Relaxed structures: Cd0.5625Mg0.4375Se/MgS on MgS0.375Se0.625(001)

Each layer is strained to the substrate's lattice, and an alloy is one quasirandom cell.

Bulk Cd0.5625Mg0.4375Se, strained in its (001) plane (9 Cd, 7 Mg and 16 Se atoms), relaxed in r2SCAN+rVV10:
32
Lattice="8.2392 0 0 0 8.2392 0 0 0 12.6409" pbc="T T T"
Mg 4.12 4.121 0.819
Cd 4.142 8.207 0.796
Cd 8.228 8.231 0.81
Cd 8.2 4.149 0.85
Se 6.102 4.127 2.436
Se 2.102 4.195 2.372
Se 2.067 8.193 2.422
Se 6.183 8.233 2.474
Mg 6.18 2.067 3.947
Cd 2.069 2.091 3.959
Mg 2.059 6.178 3.979
Mg 6.178 6.174 3.977
Se 4.183 2.105 5.533
Se 8.186 2.106 5.523
Se 0 6.114 5.483
Se 4.118 6.117 5.486
Mg 4.124 4.122 7.085
Mg 8.236 4.119 7.086
Cd 4.136 8.216 7.072
Cd 8.224 8.218 7.075
Se 2.062 4.119 8.581
Se 6.179 4.187 8.613
Se 2.064 8.235 8.684
Se 6.176 8.192 8.732
Cd 6.165 2.108 10.235
Mg 6.178 6.151 10.248
Cd 2.07 2.091 10.264
Cd 2.081 6.145 10.278
Se 8.186 6.176 11.81
Se 4.125 2.107 11.906
Se 8.23 2.083 11.866
Se 4.191 6.103 11.852

A superlattice of the two layers (13 Cd, 35 Mg, 24 S and 24 Se atoms), relaxed in r2SCAN:
96
Lattice="8.2392 0 0 0 8.2392 0 0 0 35.1096" pbc="T T T"
Cd 8.227 0 0.812
Mg 4.126 4.117 0.794
Cd 8.215 4.132 0.821
Cd 4.134 8.225 0.805
Se 6.109 4.118 2.402
Se 2.115 4.186 2.354
Se 2.062 8.196 2.435
Se 6.18 8.236 2.476
Mg 6.18 2.08 3.94
Cd 2.07 2.097 3.966
Mg 2.061 6.164 3.965
Mg 6.175 6.155 3.95
Se 4.192 2.119 5.534
Se 8.178 2.12 5.524
Se 4.122 6.112 5.469
Se 8.234 6.108 5.464
Mg 4.136 4.135 7.089
Mg 8.226 4.133 7.09
Cd 4.139 8.216 7.061
Cd 8.22 8.216 7.063
Se 2.063 4.121 8.57
Se 6.179 4.192 8.622
Se 2.064 8.234 8.675
Se 6.176 8.186 8.732
Cd 6.165 2.104 10.241
Cd 2.074 2.093 10.262
Cd 2.08 6.143 10.277
Mg 6.172 6.152 10.257
Se 8.183 6.17 11.813
Se 4.125 2.117 11.917
Se 8.234 2.081 11.872
Se 4.189 6.101 11.86
Cd 4.143 8.21 13.445
Mg 4.129 4.129 13.48
Cd 8.207 4.146 13.506
Cd 8.224 8.226 13.459
Se 2.111 4.194 15.034
Se 6.106 4.125 15.098
Se 2.066 8.182 15.069
Se 6.18 8.233 15.129
Cd 2.069 2.079 16.612
Mg 6.176 2.067 16.609
Mg 2.063 6.178 16.639
Mg 6.172 6.173 16.634
Se 8.237 6.175 18.142
Se 4.179 2.06 18.199
Se 8.185 2.064 18.182
Se 4.117 6.18 18.157
Mg 4.124 4.132 19.682
Mg 8.235 4.131 19.676
Mg 4.123 8.229 19.679
Mg 8.235 8.23 19.666
S 2.058 4.121 21.027
S 6.181 4.127 21.04
S 2.056 8.236 21.018
S 6.183 8.231 21.031
Mg 2.058 2.058 22.369
Mg 6.18 2.058 22.372
Mg 2.058 6.179 22.375
Mg 6.18 6.179 22.387
S 0.001 2.058 23.714
S 4.118 2.058 23.713
S 0.003 6.18 23.722
S 4.116 6.18 23.72
Mg 0 0.001 25.062
Mg 4.118 0.001 25.062
Mg 0 4.117 25.06
Mg 4.118 4.117 25.06
S 2.059 0 26.404
S 6.179 -0.001 26.403
S 2.059 4.118 26.404
S 6.179 4.119 26.403
Mg 2.057 2.059 27.747
Mg 6.181 2.058 27.748
Mg 2.057 6.179 27.747
Mg 6.18 6.179 27.748
S 0 2.056 29.092
S 4.118 2.058 29.084
S 0 6.182 29.094
S 4.118 6.18 29.087
Mg 0.001 0.001 30.446
Mg 4.116 0.001 30.43
Mg 0.001 4.118 30.432
Mg 4.117 4.118 30.425
S 2.067 0.002 31.787
S 6.169 0.004 31.778
S 2.062 4.117 31.772
S 6.176 4.115 31.764
Mg 2.071 2.065 33.13
Mg 6.166 2.065 33.121
Mg 2.071 6.173 33.119
Mg 6.166 6.174 33.104
S 8.234 2.064 34.435
S 8.23 6.183 34.417
S 4.122 2.112 34.487
S 4.126 6.117 34.471
